Relaxed structures from a DFT study of the reaction C2H4(g) → C2H4* (addition to dangling bonds; one C atom bonds to each site) at an atom of a step's edge and the lower terrace's nearest (bare Si and bare C) on otherwise H-covered 4H-SiC(000-1) with bilayer steps

They can include metastable forms and reference structures, such as a clean host or a free molecule. Learned potentials proposed many of the starting structures, and made any amorphous part.

A slab (C82H74Si80), relaxed in r2SCAN+rVV10 with the first 96 atoms held:
236
Lattice="12.2996 0 0 0 21.3035 0 0 0 22.5" pbc="T T F"
H 0 0 6
H 3.075 0 6
H 6.15 0 6
H 9.225 0 6
H 1.537 2.663 6
H 4.612 2.663 6
H 7.687 2.663 6
H 10.762 2.663 6
H 0 5.326 6
H 3.075 5.326 6
H 6.15 5.326 6
H 9.225 5.326 6
H 1.537 7.989 6
H 4.612 7.989 6
H 7.687 7.989 6
H 10.762 7.989 6
H 0 10.652 6
H 3.075 10.652 6
H 6.15 10.652 6
H 9.225 10.652 6
H 1.537 13.315 6
H 4.612 13.315 6
H 7.687 13.315 6
H 10.762 13.315 6
H 0 15.978 6
H 3.075 15.978 6
H 6.15 15.978 6
H 9.225 15.978 6
H 1.537 18.641 6
H 4.612 18.641 6
H 7.687 18.641 6
H 10.762 18.641 6
Si 0 0 7.49
Si 3.075 0 7.49
Si 6.15 0 7.49
Si 9.225 0 7.49
Si 1.537 2.663 7.49
Si 4.612 2.663 7.49
Si 7.687 2.663 7.49
Si 10.762 2.663 7.49
Si 0 5.326 7.49
Si 3.075 5.326 7.49
Si 6.15 5.326 7.49
Si 9.225 5.326 7.49
Si 1.537 7.989 7.49
Si 4.612 7.989 7.49
Si 7.687 7.989 7.49
Si 10.762 7.989 7.49
Si 0 10.652 7.49
Si 3.075 10.652 7.49
Si 6.15 10.652 7.49
Si 9.225 10.652 7.49
Si 1.537 13.315 7.49
Si 4.612 13.315 7.49
Si 7.687 13.315 7.49
Si 10.762 13.315 7.49
Si 0 15.978 7.49
Si 3.075 15.978 7.49
Si 6.15 15.978 7.49
Si 9.225 15.978 7.49
Si 1.537 18.641 7.49
Si 4.612 18.641 7.49
Si 7.687 18.641 7.49
Si 10.762 18.641 7.49
C 0 1.775 8.117
C 3.075 1.775 8.117
C 6.15 1.775 8.117
C 9.225 1.775 8.117
C 1.537 4.438 8.117
C 4.612 4.438 8.117
C 7.687 4.438 8.117
C 10.762 4.438 8.117
C 0 7.101 8.117
C 3.075 7.101 8.117
C 6.15 7.101 8.117
C 9.225 7.101 8.117
C 1.537 9.764 8.117
C 4.612 9.764 8.117
C 7.687 9.764 8.117
C 10.762 9.764 8.117
C 0 12.427 8.117
C 3.075 12.427 8.117
C 6.15 12.427 8.117
C 9.225 12.427 8.117
C 1.537 15.09 8.117
C 4.612 15.09 8.117
C 7.687 15.09 8.117
C 10.762 15.09 8.117
C 0 17.753 8.117
C 3.075 17.753 8.117
C 6.15 17.753 8.117
C 9.225 17.753 8.117
C 1.537 20.416 8.117
C 4.612 20.416 8.117
C 7.687 20.416 8.117
C 10.762 20.416 8.117
Si 0 1.779 10.002
Si 3.074 1.777 10.003
Si 6.151 1.777 10.003
Si 9.225 1.778 10.002
Si 1.538 4.442 9.999
Si 4.612 4.429 10.013
Si 7.689 4.438 9.994
Si 10.763 4.441 9.998
Si 3.063 7.112 10.01
Si 6.162 7.109 10.008
Si 9.229 7.105 9.996
Si 12.298 7.105 10
Si 1.535 9.764 10
Si 4.615 9.758 10.006
Si 7.684 9.758 10.007
Si 10.761 9.763 10
Si -0.001 12.424 9.999
Si 3.075 12.423 9.998
Si 6.149 12.422 9.999
Si 9.223 12.422 9.999
Si 1.537 15.089 10.008
Si 4.612 15.089 10.008
Si 7.687 15.089 10.008
Si 10.761 15.089 10.008
Si 0 17.746 10.014
Si 3.075 17.747 10.014
Si 6.15 17.747 10.014
Si 9.224 17.747 10.014
Si 1.537 20.421 9.986
Si 4.612 20.422 9.986
Si 7.687 20.421 9.986
Si 10.762 20.422 9.986
C 4.612 6.219 10.441
C 1.537 0.888 10.59
C 4.612 0.888 10.59
C 7.688 0.888 10.591
C 10.762 0.888 10.59
C 0 3.555 10.591
C 3.071 3.551 10.598
C 6.154 3.552 10.597
C 9.225 3.554 10.591
C 1.533 6.216 10.588
C 7.697 6.212 10.572
C 10.763 6.216 10.582
C -0.001 8.875 10.632
C 3.071 8.88 10.633
C 9.225 8.874 10.633
C 1.536 11.535 10.63
C 4.612 11.534 10.627
C 7.685 11.532 10.632
C 10.761 11.534 10.63
C -0.001 14.196 10.628
C 3.074 14.196 10.628
C 6.149 14.195 10.628
C 9.224 14.195 10.628
C 0 19.537 10.567
C 3.075 19.537 10.567
C 6.15 19.537 10.567
C 9.225 19.537 10.567
C 6.15 8.866 10.661
C 1.537 16.867 10.663
C 4.612 16.867 10.663
C 7.687 16.867 10.663
C 10.761 16.867 10.663
H 1.537 0.882 11.692
H 4.612 0.883 11.692
H 7.688 0.882 11.692
H 10.762 0.883 11.692
H 0 3.558 11.692
H 3.066 3.55 11.698
H 6.162 3.552 11.698
H 9.223 3.558 11.692
H 1.528 6.199 11.687
H 7.724 6.181 11.666
H 10.762 6.202 11.682
H 0 19.583 11.661
H 3.075 19.584 11.661
H 6.15 19.584 11.661
H 9.225 19.584 11.661
Si 3.072 8.877 12.513
Si 9.225 8.875 12.514
Si 12.298 8.873 12.514
Si 1.536 11.521 12.521
Si 4.609 11.523 12.516
Si 7.684 11.516 12.523
Si 10.761 11.521 12.521
Si 3.073 14.178 12.516
Si 6.149 14.175 12.517
Si 9.223 14.175 12.517
Si 12.298 14.177 12.517
Si 6.139 8.856 12.56
Si 1.536 16.846 12.564
Si 4.612 16.845 12.564
Si 7.686 16.845 12.564
Si 10.761 16.845 12.564
H 5.374 6.52 12.846
H 3.068 7.471 13.026
H 9.246 7.471 13.036
H 12.297 7.471 13.04
C 1.533 9.741 13.122
C 7.687 9.738 13.131
C 10.761 9.742 13.122
C 4.602 9.755 13.118
C 3.072 12.405 13.114
C 6.147 12.401 13.116
C 9.222 12.4 13.117
C 12.298 12.402 13.117
C 1.536 15.054 13.114
C 4.611 15.053 13.114
C 7.686 15.052 13.115
C 10.76 15.052 13.115
C 3.074 17.603 13.313
C 6.149 17.603 13.313
C 9.224 17.603 13.313
C 12.298 17.604 13.313
H 3.075 18.694 13.302
H 6.149 18.693 13.302
H 9.223 18.693 13.302
H 12.297 18.694 13.302
H 7.069 6.686 13.361
C 6.078 7.137 13.426
H 1.534 9.744 14.221
H 7.701 9.748 14.231
H 10.761 9.744 14.221
H 4.595 9.762 14.218
H 3.076 12.409 14.215
H 6.144 12.407 14.217
H 9.223 12.408 14.217
H 12.298 12.41 14.217
H 1.536 15.042 14.215
H 4.611 15.04 14.215
H 7.686 15.04 14.216
H 10.761 15.04 14.215
H -0.001 17.302 14.369
H 3.074 17.302 14.369
H 6.149 17.301 14.369
H 9.224 17.301 14.369
C 5.672 7.276 14.829
H 4.63 7.389 15.099
H 6.41 7.351 15.617

A slab (C82H74Si80), relaxed in r2SCAN+rVV10 with the first 96 atoms held:
236
Lattice="12.2996 0 0 0 21.3035 0 0 0 22.5" pbc="T T F"
H 0 0 6
H 3.075 0 6
H 6.15 0 6
H 9.225 0 6
H 1.537 2.663 6
H 4.612 2.663 6
H 7.687 2.663 6
H 10.762 2.663 6
H 0 5.326 6
H 3.075 5.326 6
H 6.15 5.326 6
H 9.225 5.326 6
H 1.537 7.989 6
H 4.612 7.989 6
H 7.687 7.989 6
H 10.762 7.989 6
H 0 10.652 6
H 3.075 10.652 6
H 6.15 10.652 6
H 9.225 10.652 6
H 1.537 13.315 6
H 4.612 13.315 6
H 7.687 13.315 6
H 10.762 13.315 6
H 0 15.978 6
H 3.075 15.978 6
H 6.15 15.978 6
H 9.225 15.978 6
H 1.537 18.641 6
H 4.612 18.641 6
H 7.687 18.641 6
H 10.762 18.641 6
Si 0 0 7.49
Si 3.075 0 7.49
Si 6.15 0 7.49
Si 9.225 0 7.49
Si 1.537 2.663 7.49
Si 4.612 2.663 7.49
Si 7.687 2.663 7.49
Si 10.762 2.663 7.49
Si 0 5.326 7.49
Si 3.075 5.326 7.49
Si 6.15 5.326 7.49
Si 9.225 5.326 7.49
Si 1.537 7.989 7.49
Si 4.612 7.989 7.49
Si 7.687 7.989 7.49
Si 10.762 7.989 7.49
Si 0 10.652 7.49
Si 3.075 10.652 7.49
Si 6.15 10.652 7.49
Si 9.225 10.652 7.49
Si 1.537 13.315 7.49
Si 4.612 13.315 7.49
Si 7.687 13.315 7.49
Si 10.762 13.315 7.49
Si 0 15.978 7.49
Si 3.075 15.978 7.49
Si 6.15 15.978 7.49
Si 9.225 15.978 7.49
Si 1.537 18.641 7.49
Si 4.612 18.641 7.49
Si 7.687 18.641 7.49
Si 10.762 18.641 7.49
C 0 1.775 8.117
C 3.075 1.775 8.117
C 6.15 1.775 8.117
C 9.225 1.775 8.117
C 1.537 4.438 8.117
C 4.612 4.438 8.117
C 7.687 4.438 8.117
C 10.762 4.438 8.117
C 0 7.101 8.117
C 3.075 7.101 8.117
C 6.15 7.101 8.117
C 9.225 7.101 8.117
C 1.537 9.764 8.117
C 4.612 9.764 8.117
C 7.687 9.764 8.117
C 10.762 9.764 8.117
C 0 12.427 8.117
C 3.075 12.427 8.117
C 6.15 12.427 8.117
C 9.225 12.427 8.117
C 1.537 15.09 8.117
C 4.612 15.09 8.117
C 7.687 15.09 8.117
C 10.762 15.09 8.117
C 0 17.753 8.117
C 3.075 17.753 8.117
C 6.15 17.753 8.117
C 9.225 17.753 8.117
C 1.537 20.416 8.117
C 4.612 20.416 8.117
C 7.687 20.416 8.117
C 10.762 20.416 8.117
Si 0.003 1.78 10.002
Si 3.08 1.783 10.002
Si 6.153 1.775 9.995
Si 9.228 1.778 10.002
Si 1.544 4.442 10
Si 7.697 4.438 9.992
Si 10.768 4.442 9.998
Si 4.625 4.451 10
Si 0.01 7.105 10.002
Si 3.104 7.1 10.033
Si 6.161 7.103 9.99
Si 9.235 7.104 9.993
Si 1.53 9.763 10.001
Si 4.603 9.764 9.998
Si 7.676 9.759 9.998
Si 10.754 9.76 10
Si 3.067 12.426 9.997
Si 6.142 12.421 9.999
Si 9.215 12.419 10.001
Si 12.29 12.424 9.998
Si 1.531 15.091 10.007
Si 4.607 15.09 10.008
Si 7.681 15.087 10.009
Si 10.754 15.088 10.008
Si 3.072 17.747 10.014
Si 6.147 17.747 10.014
Si 9.221 17.746 10.014
Si 12.296 17.747 10.014
Si 1.538 20.424 9.986
Si 4.613 20.422 9.986
Si 7.688 20.421 9.986
Si 10.762 20.422 9.986
C 1.541 0.892 10.591
C 4.616 0.89 10.59
C 7.689 0.888 10.589
C 10.765 0.889 10.591
C 6.163 3.545 10.58
C 0.006 3.555 10.591
C 3.085 3.56 10.592
C 9.231 3.554 10.591
C 1.55 6.216 10.592
C 7.705 6.213 10.564
C 10.772 6.217 10.581
C 3.064 8.879 10.644
C 6.137 8.874 10.613
C 9.215 8.871 10.63
C 12.292 8.876 10.633
C 1.527 11.539 10.627
C 4.601 11.537 10.627
C 7.676 11.527 10.633
C 10.753 11.532 10.63
C 3.067 14.199 10.627
C 6.143 14.194 10.629
C 9.216 14.191 10.63
C 12.291 14.197 10.627
C 0 19.538 10.567
C 3.075 19.538 10.567
C 6.15 19.537 10.567
C 9.225 19.537 10.567
C 4.666 6.216 10.678
C 1.532 16.869 10.663
C 4.608 16.867 10.664
C 7.683 16.865 10.664
C 10.756 16.867 10.664
H 1.54 0.885 11.692
H 4.618 0.885 11.691
H 7.686 0.883 11.691
H 10.764 0.883 11.692
H 6.185 3.506 11.678
H 0.004 3.559 11.693
H 3.08 3.558 11.694
H 9.228 3.558 11.692
H 1.527 6.194 11.691
H 7.736 6.19 11.658
H 10.767 6.203 11.681
H 0 19.585 11.661
H 3.075 19.585 11.661
H 6.15 19.584 11.661
H 9.225 19.584 11.661
C 4.843 6.058 12.24
H 5.242 5.059 12.434
Si 6.059 8.813 12.487
Si 3.016 8.921 12.529
Si 9.194 8.852 12.51
Si 12.273 8.884 12.514
Si 1.506 11.546 12.516
Si 4.585 11.529 12.516
Si 7.651 11.482 12.524
Si 10.736 11.516 12.521
Si 3.059 14.184 12.515
Si 6.137 14.17 12.517
Si 9.203 14.163 12.519
Si 12.279 14.183 12.515
Si 1.525 16.849 12.564
Si 4.603 16.844 12.564
Si 7.676 16.841 12.565
Si 10.746 16.842 12.564
H 3.858 6.054 12.703
H 9.232 7.445 13.024
H 0 7.485 13.049
C 5.765 7.027 13.067
H 2.91 7.566 13.127
C 7.621 9.671 13.116
C 10.724 9.734 13.12
C 1.484 9.787 13.122
C 4.57 9.761 13.111
C 3.05 12.415 13.113
C 6.128 12.393 13.118
C 9.19 12.378 13.119
C 12.267 12.414 13.115
C 7.672 15.048 13.117
C 10.738 15.049 13.115
C 1.519 15.058 13.113
C 4.6 15.052 13.115
H 6.732 6.546 13.235
C 3.064 17.603 13.312
C 6.14 17.602 13.313
C 9.211 17.603 13.313
C 12.284 17.602 13.312
H 3.066 18.694 13.299
H 6.142 18.693 13.298
H 9.207 18.693 13.298
H 12.276 18.692 13.3
H 5.323 7.117 14.067
H 7.628 9.684 14.216
H 10.731 9.737 14.22
H 1.492 9.783 14.222
H 4.6 9.755 14.21
H 3.053 12.419 14.214
H 6.125 12.401 14.218
H 9.2 12.39 14.219
H 12.277 12.418 14.215
H 1.522 15.045 14.214
H 4.6 15.04 14.215
H 7.673 15.037 14.218
H 10.745 15.038 14.216
H 3.065 17.304 14.369
H 6.14 17.304 14.37
H 9.213 17.305 14.37
H 12.288 17.302 14.369

A slab (C82H74Si80), relaxed in r2SCAN+rVV10 with the first 96 atoms held:
236
Lattice="12.2996 0 0 0 21.3035 0 0 0 22.5" pbc="T T F"
H 0 0 6
H 3.075 0 6
H 6.15 0 6
H 9.225 0 6
H 1.537 2.663 6
H 4.612 2.663 6
H 7.687 2.663 6
H 10.762 2.663 6
H 0 5.326 6
H 3.075 5.326 6
H 6.15 5.326 6
H 9.225 5.326 6
H 1.537 7.989 6
H 4.612 7.989 6
H 7.687 7.989 6
H 10.762 7.989 6
H 0 10.652 6
H 3.075 10.652 6
H 6.15 10.652 6
H 9.225 10.652 6
H 1.537 13.315 6
H 4.612 13.315 6
H 7.687 13.315 6
H 10.762 13.315 6
H 0 15.978 6
H 3.075 15.978 6
H 6.15 15.978 6
H 9.225 15.978 6
H 1.537 18.641 6
H 4.612 18.641 6
H 7.687 18.641 6
H 10.762 18.641 6
Si 0 0 7.49
Si 3.075 0 7.49
Si 6.15 0 7.49
Si 9.225 0 7.49
Si 1.537 2.663 7.49
Si 4.612 2.663 7.49
Si 7.687 2.663 7.49
Si 10.762 2.663 7.49
Si 0 5.326 7.49
Si 3.075 5.326 7.49
Si 6.15 5.326 7.49
Si 9.225 5.326 7.49
Si 1.537 7.989 7.49
Si 4.612 7.989 7.49
Si 7.687 7.989 7.49
Si 10.762 7.989 7.49
Si 0 10.652 7.49
Si 3.075 10.652 7.49
Si 6.15 10.652 7.49
Si 9.225 10.652 7.49
Si 1.537 13.315 7.49
Si 4.612 13.315 7.49
Si 7.687 13.315 7.49
Si 10.762 13.315 7.49
Si 0 15.978 7.49
Si 3.075 15.978 7.49
Si 6.15 15.978 7.49
Si 9.225 15.978 7.49
Si 1.537 18.641 7.49
Si 4.612 18.641 7.49
Si 7.687 18.641 7.49
Si 10.762 18.641 7.49
C 0 1.775 8.117
C 3.075 1.775 8.117
C 6.15 1.775 8.117
C 9.225 1.775 8.117
C 1.537 4.438 8.117
C 4.612 4.438 8.117
C 7.687 4.438 8.117
C 10.762 4.438 8.117
C 0 7.101 8.117
C 3.075 7.101 8.117
C 6.15 7.101 8.117
C 9.225 7.101 8.117
C 1.537 9.764 8.117
C 4.612 9.764 8.117
C 7.687 9.764 8.117
C 10.762 9.764 8.117
C 0 12.427 8.117
C 3.075 12.427 8.117
C 6.15 12.427 8.117
C 9.225 12.427 8.117
C 1.537 15.09 8.117
C 4.612 15.09 8.117
C 7.687 15.09 8.117
C 10.762 15.09 8.117
C 0 17.753 8.117
C 3.075 17.753 8.117
C 6.15 17.753 8.117
C 9.225 17.753 8.117
C 1.537 20.416 8.117
C 4.612 20.416 8.117
C 7.687 20.416 8.117
C 10.762 20.416 8.117
Si 0 1.779 10.002
Si 3.074 1.777 10.003
Si 6.151 1.777 10.003
Si 9.225 1.778 10.002
Si 1.538 4.442 9.999
Si 4.613 4.431 10.014
Si 7.689 4.438 9.994
Si 10.763 4.441 9.998
Si -0.001 7.105 10
Si 3.065 7.111 10.011
Si 6.161 7.108 10.007
Si 9.23 7.105 9.995
Si 1.535 9.764 9.999
Si 4.614 9.758 10.006
Si 7.684 9.758 10.007
Si 10.761 9.762 10
Si 3.074 12.423 9.998
Si 6.149 12.422 9.999
Si 9.223 12.422 9.999
Si 12.298 12.424 9.999
Si 1.537 15.089 10.008
Si 4.612 15.089 10.008
Si 7.686 15.089 10.008
Si 10.761 15.089 10.008
Si -0.001 17.746 10.014
Si 3.075 17.747 10.014
Si 6.149 17.747 10.014
Si 9.224 17.747 10.014
Si 1.537 20.422 9.986
Si 4.612 20.422 9.986
Si 7.687 20.421 9.986
Si 10.762 20.422 9.986
C 4.613 6.219 10.449
C 1.537 0.888 10.591
C 4.612 0.888 10.59
C 7.688 0.888 10.591
C 10.763 0.888 10.59
C 0 3.555 10.591
C 3.072 3.551 10.597
C 6.155 3.552 10.597
C 9.226 3.554 10.59
C 1.533 6.216 10.588
C 7.698 6.211 10.57
C 10.763 6.216 10.582
C 3.071 8.88 10.633
C 9.224 8.874 10.633
C 12.298 8.875 10.632
C 1.536 11.535 10.63
C 4.612 11.534 10.627
C 7.685 11.532 10.632
C 10.761 11.534 10.63
C -0.001 14.196 10.628
C 3.074 14.196 10.628
C 6.149 14.195 10.628
C 9.223 14.194 10.629
C 0 19.536 10.567
C 3.075 19.537 10.567
C 6.15 19.537 10.567
C 9.225 19.537 10.567
C 6.149 8.866 10.66
C 1.537 16.867 10.663
C 4.612 16.867 10.663
C 7.687 16.867 10.664
C 10.761 16.867 10.663
H 1.537 0.882 11.692
H 4.612 0.883 11.692
H 7.688 0.882 11.692
H 10.762 0.883 11.692
H 0 3.558 11.692
H 3.066 3.551 11.698
H 6.162 3.552 11.698
H 9.223 3.557 11.692
H 1.528 6.199 11.687
H 7.728 6.181 11.664
H 10.762 6.202 11.682
H 0 19.583 11.661
H 3.075 19.584 11.661
H 6.15 19.584 11.661
H 9.225 19.584 11.661
Si 3.068 8.878 12.512
Si 9.223 8.873 12.514
Si 12.296 8.873 12.514
Si 1.534 11.522 12.52
Si 4.607 11.524 12.516
Si 7.683 11.515 12.524
Si 10.759 11.52 12.521
Si 3.072 14.178 12.516
Si 6.148 14.175 12.517
Si 9.222 14.175 12.517
Si 12.297 14.177 12.517
Si 6.137 8.859 12.558
Si 1.536 16.846 12.564
Si 4.611 16.845 12.564
Si 7.686 16.844 12.564
Si 10.76 16.845 12.564
H 5.324 6.568 12.753
H 3.059 7.473 13.026
H 9.242 7.469 13.036
H 12.297 7.471 13.04
C 1.531 9.743 13.122
C 7.685 9.735 13.132
C 10.76 9.741 13.122
C 4.6 9.755 13.119
C 3.071 12.405 13.114
C 6.146 12.4 13.117
C 9.221 12.399 13.117
C 12.296 12.402 13.117
C 1.535 15.054 13.114
C 4.611 15.053 13.114
C 7.685 15.052 13.115
C 10.759 15.052 13.115
H 7.013 6.637 13.318
C 3.074 17.603 13.313
C 6.149 17.603 13.313
C 9.223 17.603 13.313
C 12.297 17.604 13.313
H 3.074 18.694 13.302
H 6.149 18.693 13.302
H 9.223 18.693 13.302
H 12.296 18.694 13.302
C 6.042 7.127 13.387
H 1.533 9.745 14.221
H 7.698 9.745 14.232
H 10.76 9.743 14.221
H 4.594 9.767 14.218
H 3.075 12.41 14.215
H 6.142 12.406 14.217
H 9.222 12.407 14.218
H 12.297 12.41 14.217
H 1.536 15.042 14.215
H 4.61 15.04 14.215
H 7.685 15.04 14.216
H 10.76 15.04 14.216
H 3.073 17.301 14.369
H 6.149 17.301 14.369
H 9.223 17.301 14.369
H 12.298 17.302 14.369
C 5.613 7.208 14.784
H 4.597 7.473 15.041
H 6.301 7.004 15.593

A slab (C82H74Si80), relaxed in r2SCAN+rVV10 with the first 96 atoms held:
236
Lattice="12.2996 0 0 0 21.3035 0 0 0 22.5" pbc="T T F"
H 0 0 6
H 3.075 0 6
H 6.15 0 6
H 9.225 0 6
H 1.537 2.663 6
H 4.612 2.663 6
H 7.687 2.663 6
H 10.762 2.663 6
H 0 5.326 6
H 3.075 5.326 6
H 6.15 5.326 6
H 9.225 5.326 6
H 1.537 7.989 6
H 4.612 7.989 6
H 7.687 7.989 6
H 10.762 7.989 6
H 0 10.652 6
H 3.075 10.652 6
H 6.15 10.652 6
H 9.225 10.652 6
H 1.537 13.315 6
H 4.612 13.315 6
H 7.687 13.315 6
H 10.762 13.315 6
H 0 15.978 6
H 3.075 15.978 6
H 6.15 15.978 6
H 9.225 15.978 6
H 1.537 18.641 6
H 4.612 18.641 6
H 7.687 18.641 6
H 10.762 18.641 6
Si 0 0 7.49
Si 3.075 0 7.49
Si 6.15 0 7.49
Si 9.225 0 7.49
Si 1.537 2.663 7.49
Si 4.612 2.663 7.49
Si 7.687 2.663 7.49
Si 10.762 2.663 7.49
Si 0 5.326 7.49
Si 3.075 5.326 7.49
Si 6.15 5.326 7.49
Si 9.225 5.326 7.49
Si 1.537 7.989 7.49
Si 4.612 7.989 7.49
Si 7.687 7.989 7.49
Si 10.762 7.989 7.49
Si 0 10.652 7.49
Si 3.075 10.652 7.49
Si 6.15 10.652 7.49
Si 9.225 10.652 7.49
Si 1.537 13.315 7.49
Si 4.612 13.315 7.49
Si 7.687 13.315 7.49
Si 10.762 13.315 7.49
Si 0 15.978 7.49
Si 3.075 15.978 7.49
Si 6.15 15.978 7.49
Si 9.225 15.978 7.49
Si 1.537 18.641 7.49
Si 4.612 18.641 7.49
Si 7.687 18.641 7.49
Si 10.762 18.641 7.49
C 0 1.775 8.117
C 3.075 1.775 8.117
C 6.15 1.775 8.117
C 9.225 1.775 8.117
C 1.537 4.438 8.117
C 4.612 4.438 8.117
C 7.687 4.438 8.117
C 10.762 4.438 8.117
C 0 7.101 8.117
C 3.075 7.101 8.117
C 6.15 7.101 8.117
C 9.225 7.101 8.117
C 1.537 9.764 8.117
C 4.612 9.764 8.117
C 7.687 9.764 8.117
C 10.762 9.764 8.117
C 0 12.427 8.117
C 3.075 12.427 8.117
C 6.15 12.427 8.117
C 9.225 12.427 8.117
C 1.537 15.09 8.117
C 4.612 15.09 8.117
C 7.687 15.09 8.117
C 10.762 15.09 8.117
C 0 17.753 8.117
C 3.075 17.753 8.117
C 6.15 17.753 8.117
C 9.225 17.753 8.117
C 1.537 20.416 8.117
C 4.612 20.416 8.117
C 7.687 20.416 8.117
C 10.762 20.416 8.117
Si 0 1.779 10.002
Si 3.074 1.777 10.003
Si 6.151 1.777 10.003
Si 9.225 1.778 10.002
Si 1.538 4.442 9.999
Si 4.612 4.43 10.013
Si 7.689 4.438 9.994
Si 10.763 4.441 9.998
Si -0.001 7.105 10
Si 3.063 7.112 10.01
Si 6.162 7.109 10.008
Si 9.23 7.105 9.996
Si 1.535 9.764 10
Si 4.615 9.758 10.006
Si 7.684 9.758 10.008
Si 10.761 9.763 10
Si -0.001 12.424 9.999
Si 3.075 12.423 9.998
Si 6.149 12.422 9.999
Si 9.223 12.422 9.999
Si 1.537 15.089 10.008
Si 4.612 15.089 10.008
Si 7.687 15.089 10.008
Si 10.761 15.089 10.008
Si -0.001 17.746 10.014
Si 3.075 17.747 10.014
Si 6.15 17.747 10.014
Si 9.224 17.747 10.014
Si 1.537 20.421 9.986
Si 4.612 20.422 9.986
Si 7.687 20.421 9.986
Si 10.762 20.422 9.986
C 4.612 6.219 10.443
C 1.537 0.888 10.59
C 4.612 0.888 10.59
C 7.688 0.888 10.591
C 10.762 0.888 10.59
C 0 3.555 10.591
C 3.071 3.551 10.597
C 6.154 3.552 10.597
C 9.225 3.554 10.59
C 1.533 6.216 10.588
C 7.697 6.212 10.572
C 10.763 6.216 10.582
C -0.001 8.875 10.632
C 3.071 8.88 10.633
C 9.225 8.874 10.633
C 1.536 11.535 10.63
C 4.612 11.534 10.627
C 7.685 11.532 10.632
C 10.761 11.534 10.63
C -0.001 14.196 10.628
C 3.074 14.196 10.628
C 6.149 14.195 10.628
C 9.224 14.195 10.628
C 0 19.537 10.567
C 3.075 19.537 10.567
C 6.15 19.537 10.567
C 9.225 19.537 10.567
C 6.15 8.866 10.661
C 1.537 16.867 10.663
C 4.612 16.867 10.663
C 7.687 16.867 10.663
C 10.761 16.867 10.663
H 1.537 0.882 11.692
H 4.612 0.883 11.692
H 7.688 0.882 11.692
H 10.762 0.883 11.692
H 0 3.558 11.692
H 3.066 3.551 11.698
H 6.161 3.551 11.698
H 9.223 3.558 11.692
H 1.528 6.199 11.687
H 7.724 6.181 11.666
H 10.763 6.202 11.682
H 0 19.583 11.661
H 3.075 19.584 11.661
H 6.15 19.584 11.661
H 9.225 19.584 11.661
Si 3.071 8.877 12.513
Si 9.225 8.875 12.514
Si 12.297 8.873 12.514
Si 1.535 11.521 12.521
Si 4.609 11.524 12.516
Si 7.684 11.516 12.523
Si 10.761 11.521 12.521
Si 3.073 14.178 12.516
Si 6.149 14.175 12.517
Si 9.223 14.175 12.517
Si 12.298 14.177 12.517
Si 6.139 8.857 12.56
Si 1.536 16.846 12.564
Si 4.612 16.845 12.564
Si 7.686 16.845 12.564
Si 10.761 16.845 12.564
H 5.369 6.523 12.842
H 3.067 7.471 13.026
H 9.245 7.472 13.036
H 12.296 7.471 13.04
C 1.533 9.741 13.122
C 7.687 9.738 13.131
C 10.761 9.742 13.121
C 4.602 9.755 13.119
C 3.072 12.405 13.114
C 6.147 12.401 13.116
C 9.222 12.4 13.117
C 12.298 12.402 13.117
C 1.536 15.054 13.114
C 4.611 15.053 13.114
C 7.686 15.052 13.115
C 10.76 15.052 13.115
C 3.074 17.603 13.313
C 6.149 17.603 13.313
C 9.224 17.603 13.313
C 12.298 17.604 13.313
H 3.075 18.694 13.302
H 6.149 18.693 13.302
H 9.223 18.693 13.302
H 12.297 18.694 13.302
H 7.065 6.682 13.357
C 6.076 7.137 13.423
H 1.534 9.744 14.221
H 7.7 9.748 14.231
H 10.761 9.744 14.221
H 4.595 9.763 14.218
H 3.076 12.409 14.215
H 6.143 12.407 14.217
H 9.223 12.408 14.217
H 12.298 12.41 14.217
H 1.536 15.042 14.215
H 4.611 15.04 14.215
H 7.686 15.04 14.216
H 10.761 15.04 14.215
H -0.001 17.302 14.369
H 3.074 17.302 14.369
H 6.149 17.301 14.369
H 9.224 17.301 14.369
C 5.672 7.271 14.827
H 4.633 7.402 15.099
H 6.41 7.316 15.617
